Relaxed structures: amorphous Ge33Si17Te50

A learned potential made each cell by melting and quenching, and DFT then relaxed it at 0 K.

A cell of the glass, with its volume free (Ge33Si17Te50), relaxed in r2SCAN+rVV10:
100
Lattice="14.6702 0 0 0 14.6702 0 0 0 14.6702" pbc="T T T"
Si 5.606 1.407 0.026
Te 10.042 7.174 0.116
Te 11.727 12.823 0.54
Te 13.608 8.971 1.024
Ge 4.812 3.45 1.079
Te 14.011 3.84 1.132
Te 2.643 11.338 1.141
Te 7.416 0.067 1.171
Ge 9.971 10.953 1.167
Ge 8.891 2.967 1.282
Ge 13.379 1.203 1.463
Si 11.142 8.867 1.646
Te 2.724 7.08 1.822
Ge 9.903 5.242 1.898
Te 6.854 7.935 2.058
Si 12.033 4.339 2.619
Ge 1.426 9.426 2.748
Te 3.073 14.611 2.919
Te 11.136 2.017 3.021
Te 6.174 11.678 3.055
Ge 0.545 0.722 3.328
Si 4.621 7.568 3.337
Si 8.673 11.534 3.263
Si 8.752 6.805 3.354
Ge 4.987 3.476 3.592
Te 9.705 13.825 3.636
Te 7.532 2.846 3.841
Ge 10.563 8.299 3.946
Te 12.968 11.628 3.858
Si 3.529 1.795 4.575
Ge 5.131 5.698 4.737
Te 3.429 9.253 4.783
Te 1.236 2.742 4.931
Ge 14.349 13.629 4.948
Ge 6.979 0.262 5.02
Te 12.236 4.701 5.081
Ge 9.294 10.058 5.072
Te 14.48 8.021 5.41
Si 12.084 7.171 5.455
Ge 5.342 11.02 5.53
Te 7.608 6.368 5.617
Si 13.998 10.504 5.851
Ge 7.152 9.127 5.978
Ge 10.489 13.762 6.144
Te 1.336 11.988 6.261
Te 12.761 0.229 6.646
Te 4.784 1.129 6.599
Te 3.705 5.963 6.905
Ge 10.319 11.402 6.872
Te 8.614 0.549 7.179
Te 10.86 6.936 7.672
Te 14.473 4.319 7.9
Te 12.461 10.443 7.865
Te 7.217 3.604 7.994
Te 6.666 12.388 7.953
Te 7.612 8.782 8.689
Ge 5.001 4.751 8.825
Te 3.383 9.661 8.917
Ge 8.823 11.22 8.909
Ge 12.956 6.092 8.986
Te 10.967 2.508 9.149
Te 0.131 7.942 9.294
Si 5.708 10.468 9.31
Te 3.253 2.966 9.854
Si 8.828 3.576 9.99
Te 6.085 0.506 10.254
Te 14.303 11.886 10.332
Te 2.669 13.77 10.327
Ge 1.003 4.624 10.354
Te 10.999 13.58 10.773
Te 5.31 6.205 10.977
Te 14.506 2.247 11.177
Ge 11.98 5.352 11.166
Si 7.927 1.889 11.318
Te 9.319 5.717 11.259
Te 11.07 9.124 11.253
Ge 9.72 11.355 11.317
Si 12.146 2.985 11.357
Ge 3.138 10.252 11.49
Si 5.47 11.037 11.62
Si 14.649 8.197 11.788
Si 1.619 12.046 11.815
Ge 4.442 3.947 12.032
Ge 13.301 10.166 12.005
Ge 5.945 13.402 12.18
Ge 9.48 0.374 12.317
Ge 2.42 0.941 12.307
Ge 6.43 2.778 12.916
Te 2.236 8.238 12.919
Te 13.602 6.235 12.983
Te 6.63 9.676 13.372
Te 11.108 2.054 13.528
Ge 7.984 13.571 13.596
Ge 8.716 11.246 13.667
Te 0.41 0.022 13.93
Te 4.118 14.146 13.961
Te 2.795 4 14.097
Si 1.017 12.235 14.131
Ge 13.507 11.166 14.234
Te 6.854 4.751 14.621

A cell of the glass, with its volume free (Ge33Si17Te50), relaxed in r2SCAN+rVV10:
100
Lattice="14.6467 0 0 0 14.6467 0 0 0 14.6467" pbc="T T T"
Ge 5.002 8.269 0.298
Te 10.491 0.903 0.457
Ge 7.517 8.897 0.465
Te 0.57 10.707 0.814
Ge 3.3 0.606 1.144
Ge 5.44 4.218 1.5
Te 1.554 7.017 1.588
Ge 0.692 13.513 1.574
Te 14.192 1.917 1.75
Te 8.126 11.227 1.658
Si 6.881 2.295 1.829
Ge 10.891 11.498 1.806
Ge 0.836 4.347 1.882
Te 4.266 9.963 2.313
Te 5.66 0.262 2.508
Te 3.238 3.216 2.54
Te 7.649 7.447 2.833
Ge 5.43 6.019 3.18
Ge 3.534 7.638 3.221
Te 11.39 9.124 3.211
Te 13.264 13.511 3.455
Te 2.508 13.391 3.681
Te 8.417 2.778 3.81
Ge 7.019 9.943 3.885
Si 0.319 4.241 4.239
Te 12.51 4.868 4.167
Te 0.746 9.859 4.622
Ge 9.395 9.942 4.812
Si 0.546 14.43 4.863
Si 13.126 8.883 5.142
Si 2.182 7.881 5.208
Te 9.48 12.587 5.189
Ge 0.704 2.16 5.517
Si 5.475 5.191 5.47
Si 6.755 3.202 5.719
Ge 1.4 5.71 5.789
Si 12.7 6.694 5.893
Te 11.546 1.124 6.251
Te 5.043 1.263 6.25
Ge 12.257 13.054 6.328
Te 6.624 7.238 6.548
Si 3.44 4.811 6.627
Ge 2.768 2.516 6.95
Te 10.387 6.634 6.911
Ge 10.223 9.211 6.97
Te 5.477 12.203 6.951
Te 0.506 13.195 7.141
Si 13.626 2.063 7.204
Te 12.656 10.047 7.31
Te 8.617 3.352 7.414
Si 14.312 5.975 7.427
Te 3.442 8.635 7.406
Ge 8.042 12.257 7.387
Ge 3.831 6.189 8.545
Ge 5.723 14.298 8.579
Te 13.205 4.079 8.66
Ge 14.604 0.553 8.785
Te 8.557 10.032 8.76
Te 8.336 14.395 8.819
Ge 6.226 6.319 9.031
Te 1.298 9.48 9.038
Te 11.351 12.985 9.011
Si 0.266 7.196 9.325
Te 2.256 1.713 9.387
Si 7.473 4.308 9.422
Te 2.578 12.491 10.33
Te 2.091 5.746 10.398
Ge 4.799 9.622 10.407
Ge 11.351 10.582 10.407
Ge 12.946 14.453 10.59
Te 5.91 2.796 10.714
Si 4.786 13.444 10.733
Te 12.975 7.138 10.908
Te 11.319 1.849 10.975
Te 6.757 7.822 11.03
Te 9.237 4.887 11.133
Te 6.464 11.571 11.118
Te 13.971 11.038 11.468
Te 10.265 11.947 12.458
Te 0.86 0.089 12.747
Ge 7.474 3.638 12.699
Ge 13.113 13.277 12.795
Te 0.52 3.957 12.948
Te 3.49 9.252 12.853
Si 5.067 14.417 12.862
Ge 2.009 11.677 13.057
Ge 14.345 7.415 13.184
Ge 2.22 6.783 13.262
Te 7.553 14.221 13.262
Si 11.865 2.214 13.42
Te 4.185 1.997 13.523
Ge 13.513 9.7 13.725
Te 9.652 8.095 13.845
Si 14.154 1.882 13.897
Te 5.959 5.488 13.919
Te 11.27 4.582 14.114
Ge 11.112 10.256 14.259
Ge 8.101 1.822 14.397
Te 4.129 12.668 14.467
Ge 13.734 5.419 14.645

A cell of the glass, with its volume free (Ge33Si17Te50), relaxed in r2SCAN+rVV10:
100
Lattice="14.7454 0 0 0 14.7454 0 0 0 14.7454" pbc="T T T"
Si 9.819 8.098 0.332
Ge 11.85 2.826 0.555
Te 7.042 5.059 0.984
Ge 4.507 6.095 1.163
Te 11.718 14.482 1.298
Te 11.499 9.679 1.399
Ge 8.784 6.774 2.032
Te 5.718 8.36 2.001
Si 3.798 9.892 2.078
Te 2.438 0.356 2.23
Te 8.402 12.228 2.382
Te 10.775 5.088 2.479
Te 0.772 7.391 2.535
Te 8.045 1.467 2.718
Si 9.681 14.275 2.857
Ge 14.379 3.489 3.047
Te 4.83 12.01 3.115
Te 4.072 3.688 3.677
Si 2.265 9.072 3.664
Ge 1.782 2.345 3.819
Te 8.798 8.771 3.835
Ge 9.193 3.518 3.897
Ge 2.595 13.131 3.912
Ge 0.71 5.424 4.272
Te 0.849 11.122 4.324
Te 7.351 5.03 5.012
Ge 9.172 11.419 5.043
Ge 13.2 2.679 5.197
Si 2.952 5.307 5.235
Te 10.681 13.762 5.187
Te 3.572 7.777 5.498
Ge 5.736 10.536 5.489
Te 14.111 0.216 5.649
Te 10.663 2.706 5.9
Si 1.568 1.352 6.036
Ge 9.285 7.531 6.105
Te 13.88 6.36 6.15
Te 3.388 14.298 6.155
Ge 8.516 0.197 6.387
Te 7.248 12.373 6.857
Te 10.768 9.826 7.011
Ge 13.873 3.938 7.272
Ge 1.679 12.232 7.251
Ge 7.598 3.879 7.447
Ge 3.395 4.345 7.517
Te 3.846 10.614 7.519
Te 5.256 2.54 7.618
Te 7.108 8.431 7.673
Ge 1.21 7.287 7.796
Te 14.664 9.66 7.821
Ge 1.316 2.981 7.879
Te 10.923 5.975 8.245
Te 12.836 12.888 8.447
Ge 9.468 14.667 8.72
Ge 6.749 5.94 8.756
Ge 9.199 9.455 9.025
Ge 5.061 12.619 9.016
Te 4.126 6.18 9.234
Te 10.283 2.307 9.363
Ge 12.825 4.629 9.467
Te 2.28 13.47 9.728
Te 0.249 1.703 10.03
Si 10.852 13.088 9.967
Te 7.24 0.015 10.141
Si 9.896 7.369 10.057
Te 0.094 6.234 10.197
Ge 14.646 12.568 10.331
Ge 0.136 10.106 10.371
Si 9.457 11.324 10.61
Te 2.556 9.317 10.877
Ge 4.263 1.217 11.015
Te 7.959 6.147 11.094
Te 5.687 11.117 11.152
Si 13.226 3.073 11.327
Si 7.661 12.627 11.448
Ge 13.698 8.244 11.499
Ge 11.263 1.751 11.682
Si 11.298 8.05 11.792
Te 5.551 3.491 11.889
Si 11.55 14.134 11.969
Ge 3.129 4.783 12.183
Si 13.774 13.5 12.336
Si 10.2 10.028 12.428
Ge 2.33 1.505 12.748
Te 4.38 7.029 13.229
Si 2.368 8.614 13.286
Te 4.573 14.706 13.458
Te 9.802 2.678 13.582
Te 13.895 3.795 13.625
Te 11.021 6.4 13.656
Te 8.126 9.348 13.727
Te 0.064 7.692 13.812
Te 13.885 11.414 13.779
Te 7.903 13.397 13.869
Te 0.544 14.678 13.923
Ge 10.506 13.301 13.999
Si 11.429 11.091 14.085
Ge 5.424 2.414 14.441
Te 2.935 10.73 14.612
Te 2.79 3.329 14.672

A cell of the glass, with its volume free (Ge33Si17Te50), relaxed in r2SCAN+rVV10:
100
Lattice="14.5035 0 0 0 14.5035 0 0 0 14.5035" pbc="T T T"
Te 14.371 4.994 0.243
Te 4.912 7.045 0.234
Te 3.963 13.747 0.942
Ge 5.157 1.704 1.091
Te 12.17 10.218 1.151
Te 11.737 14.347 1.151
Si 5.714 11.866 1.296
Ge 14.304 13.92 1.347
Si 7.897 12.8 1.516
Si 8.833 5.151 1.624
Te 11.006 3.829 1.691
Te 1.256 8.207 1.819
Te 0.864 1.686 1.887
Te 8.874 7.731 1.861
Ge 7.332 0.619 1.956
Ge 2.016 5.53 2.005
Ge 6.058 7.702 2.617
Ge 9.055 2.198 2.821
Te 5.136 10.228 3.109
Te 0.44 12.06 3.123
Te 9.325 11.682 3.279
Ge 2.719 0.484 3.429
Te 4.25 2.677 3.442
Te 7.583 4.305 3.624
Te 12.064 7.207 3.879
Ge 11.193 4.715 4.335
Ge 0.994 5.098 4.352
Te 6.652 0.406 4.513
Te 10.585 1.161 4.609
Te 13.552 3.316 4.747
Te 4.199 6.523 5.079
Ge 8.935 13.552 5.144
Te 1.003 9.109 5.294
Ge 14.135 6.851 5.432
Te 8.197 7.831 5.544
Ge 1.317 13.016 5.452
Te 11.2 10.295 5.942
Te 1.524 1.114 6.035
Ge 2.769 4.329 6.003
Te 3.618 11.99 6.012
Ge 9.445 5.341 6.619
Te 7.105 11.406 6.64
Te 12.677 14.242 6.778
Ge 6.143 6.868 6.858
Ge 10.565 12.638 6.975
Ge 4.085 1.357 7.245
Ge 2.824 7.949 7.166
Ge 14.295 12.164 7.226
Ge 12.975 4.17 7.282
Ge 8.997 9.558 7.491
Ge 13.748 9.676 7.537
Te 6.899 4.367 7.583
Te 10.678 2.842 7.854
Ge 13.616 6.614 7.94
Ge 3.456 13.566 8.102
Te 7.296 0.611 8.216
Te 1.78 5.69 8.255
Te 5.098 8.551 8.489
Si 6.826 12.676 8.791
Te 0.289 3.04 8.908
Te 10.249 6.679 8.859
Te 1.766 9.96 9.04
Ge 13.482 0.608 9.306
Si 10.596 12.209 9.4
Te 0.95 13.224 9.378
Te 11.695 9.926 9.713
Te 3.824 2.394 9.891
Ge 10.22 4.337 9.975
Te 4.69 12.363 10.061
Ge 7.645 4.129 10.183
Si 8.449 12.053 10.299
Ge 6.415 1.885 10.378
Ge 13.976 4.983 10.717
Ge 11.849 13.794 10.712
Te 8.037 9.644 10.86
Te 6.175 6.13 11.038
Si 1 9.892 11.433
Te 10.065 0.861 11.778
Ge 13.177 10.253 11.824
Te 11.917 3.698 11.859
Si 8.426 13.495 12.146
Ge 3.257 0.806 12.216
Te 1.708 7.58 12.166
Te 0.427 1.146 12.258
Si 12.754 12.474 12.511
Te 6.426 0.483 12.64
Ge 1.157 3.904 12.577
Te 10.856 7.064 12.995
Te 2.025 11.601 13.096
Si 8.018 10.189 13.325
Si 6.929 6.434 13.421
Te 5.597 10.798 13.512
Si 0.204 13.325 13.499
Te 3.62 3.156 13.619
Si 12.657 8.747 13.652
Te 7.979 4.205 13.945
Si 8.668 8.006 13.873
Si 9.004 12.209 14.022
Si 0.16 7.505 14.197
Si 11.329 12.254 14.337

A cell of the glass, with its volume free (Ge33Si17Te50), relaxed in r2SCAN+rVV10:
100
Lattice="14.6589 0 0 0 14.6589 0 0 0 14.6589" pbc="T T T"
Te 7.737 7.631 0.177
Ge 5.29 6.555 0.422
Te 9.383 11.944 0.351
Ge 4.027 14.264 0.515
Ge 12.797 10.587 0.629
Te 2.008 4.829 1.021
Te 0.338 9.176 1.01
Si 3.864 11.985 1.318
Te 6.06 3.853 1.433
Ge 9.71 1.036 1.668
Si 13.094 7.626 1.688
Ge 7.31 1.558 1.857
Ge 3.527 3.221 2.385
Te 5.959 11.073 2.449
Si 9.377 13.408 2.428
Ge 3.788 0.79 2.6
Te 14.496 1.027 2.55
Ge 11.96 9.509 2.757
Te 1.848 12.042 2.872
Te 11.239 2.74 2.956
Te 13.59 5.603 3.097
Te 5.023 7.281 3.07
Ge 2.327 6.465 3.352
Ge 5.991 0.369 3.54
Te 9.453 9.441 3.479
Si 7.249 12.985 3.515
Si 1.816 14.522 3.529
Te 8.679 5.462 3.664
Te 11.343 12.922 3.867
Ge 5.929 5.062 4.355
Ge 12.952 1.478 4.707
Te 3.095 4.198 4.744
Si 9.922 7.344 4.775
Te 13.589 10.174 4.781
Si 12.099 6.548 4.936
Ge 9.498 3.288 5.23
Ge 10.927 0.242 5.64
Te 6.317 1.616 5.755
Ge 14.16 3.414 5.847
Te 7.71 12.316 5.884
Te 1.465 0.581 5.953
Si 13.376 8.061 6.14
Te 11.666 4.597 6.483
Te 3.301 10.108 6.561
Si 6.154 5.893 6.673
Te 0.779 6.718 6.706
Te 6.785 8.334 6.88
Ge 9.286 7.564 7.115
Si 6.546 14.17 7.199
Ge 0.253 12.881 7.492
Ge 3.353 1.307 7.746
Te 7.855 4.327 7.75
Te 11.952 13.468 7.667
Te 4.064 5.55 8.048
Ge 1.669 8.772 8.026
Te 10.353 9.896 7.978
Ge 2.71 12.092 8.221
Si 12.612 8.699 8.266
Si 4.438 13.846 8.294
Te 13.958 2.71 8.509
Te 8.224 0.556 8.732
Ge 4.756 3.175 9.033
Ge 9.702 5.881 8.969
Te 14.355 10.406 8.976
Si 1.398 1.438 9.19
Te 7.241 11.248 9.387
Ge 12.423 0.45 9.807
Te 12.876 6.968 10.057
Te 0.48 13.912 10.11
Te 10.496 2.783 10.331
Te 7.843 7.378 10.375
Te 2.713 8.199 10.385
Ge 3.158 10.826 10.405
Ge 9.257 9.756 10.605
Te 2.437 3.312 10.67
Te 4.862 14.123 10.799
Ge 8.073 13.703 10.929
Si 5.34 11.603 11.005
Te 10.913 12.876 11.163
Ge 14.571 8.499 11.657
Ge 12.471 3.982 11.822
Ge 8.886 1.536 11.98
Te 7.223 3.749 12.102
Te 1.934 11.56 12.596
Ge 8.438 6.203 12.794
Te 14.644 6.11 13.157
Te 11.767 9.267 13.171
Te 6.139 11.061 13.285
Ge 2.936 3.035 13.383
Si 10.996 13.403 13.646
Te 2.133 0.501 13.663
Te 12.894 2.042 13.672
Ge 5.434 2.67 13.72
Te 10.777 5.171 13.739
Ge 10.475 1.088 13.941
Si 12.521 7.025 14.147
Te 3.345 8.124 14.07
Si 3.763 10.582 14.063
Te 6.501 0.174 14.324
Te 13.349 12.991 14.535

A cell of the glass, with its volume free (Ge33Si17Te50), relaxed in r2SCAN+rVV10:
100
Lattice="14.6467 0 0 0 14.6467 0 0 0 14.6467" pbc="T T T"
Ge 4.634 13.413 0.179
Ge 4.035 9.515 0.262
Te 0.304 1.058 0.783
Te 5.598 5.072 0.844
Te 11.776 3.956 1.001
Ge 1.861 10.566 1.008
Te 7.138 13.078 1.048
Te 4.496 1.524 1.119
Ge 11.336 6.557 1.083
Te 10.841 0.112 1.249
Ge 8.898 6.147 1.621
Te 1.708 5.164 1.739
Ge 6.008 9.129 1.756
Ge 7.848 10.845 2.318
Te 3.133 12.589 2.318
Si 5.721 3.214 2.492
Te 10.618 10.84 2.605
Ge 5.313 6.906 2.746
Te 13.035 7.56 2.893
Ge 13.86 1.479 3.134
Si 12.917 3.699 3.231
Si 14.435 5.464 3.285
Te 13.528 12.126 3.285
Si 12.272 14.327 3.267
Te 8.144 3.101 3.432
Te 1.804 9.213 3.417
Ge 2.885 6.739 3.551
Ge 3.403 0.861 3.708
Ge 7.811 0.284 3.967
Te 8.966 7.515 4.036
Ge 4.176 10.432 3.986
Te 4.056 3.566 4.454
Si 6.721 6.571 4.639
Te 7.614 11.729 4.86
Si 10.224 11.703 4.959
Te 0.909 1.297 5.071
Te 11.412 3.981 5.233
Si 11.132 13.871 5.266
Te 5.617 0.184 5.625
Si 7.304 4.452 5.588
Te 0.892 5.994 5.64
Ge 0.326 12.757 5.57
Te 5.387 8.214 6.035
Te 9.339 0.709 6.218
Te 3.46 11.789 6.24
Ge 5.777 2.707 6.303
Ge 2.146 3.731 6.675
Ge 7.694 9.645 6.721
Te 14.484 10.168 6.702
Te 10.827 10.197 6.84
Ge 13.223 4.928 6.945
Te 12.925 14.088 6.995
Te 8.794 5.247 7.485
Si 2.09 10.295 7.85
Te 12.285 7.097 8.125
Te 3.999 5.236 8.166
Ge 2.762 7.934 8.199
Ge 7.622 14.212 8.332
Ge 12.676 11.514 8.351
Te 6.55 11.55 8.398
Ge 5.398 3.125 8.657
Ge 1.229 3.269 8.995
Te 13.136 3.081 9.051
Te 2.226 0.837 9.206
Te 9.903 13.012 9.396
Ge 7.501 4.058 9.467
Te 4.772 8.639 9.821
Te 9.206 2.119 9.877
Te 1.793 11.655 9.99
Si 13.704 6.848 10.196
Ge 1.475 7.025 10.229
Ge 4.415 1.701 10.391
Te 9.169 8.978 10.484
Ge 11.69 10.145 10.542
Ge 7.95 11.507 10.725
Ge 1.843 4.624 11.017
Si 13.053 4.764 11.025
Te 6.082 14.315 11.225
Si 3.306 10.051 11.269
Te 7.012 5.602 11.496
Te 10.606 5.127 11.656
Si 12.832 8.342 11.786
Ge 10.349 14.01 11.823
Si 8.315 0.813 11.869
Te 12.194 1.193 12.186
Si 1.973 8.364 12.177
Te 3.709 3.292 12.34
Ge 11.417 11.81 12.463
Te 14.606 4.145 12.842
Te 5.004 11.004 12.942
Si 9.438 8.609 13.009
Ge 11.341 7.14 13.24
Te 14.569 8.897 13.538
Ge 8.464 4.685 13.623
Te 3.583 7.211 13.696
Te 13.591 12.349 13.808
Te 8.107 2.071 13.985
Te 9.573 10.856 14.013
Si 12.878 0.052 14.357
Te 7.481 7.794 14.406
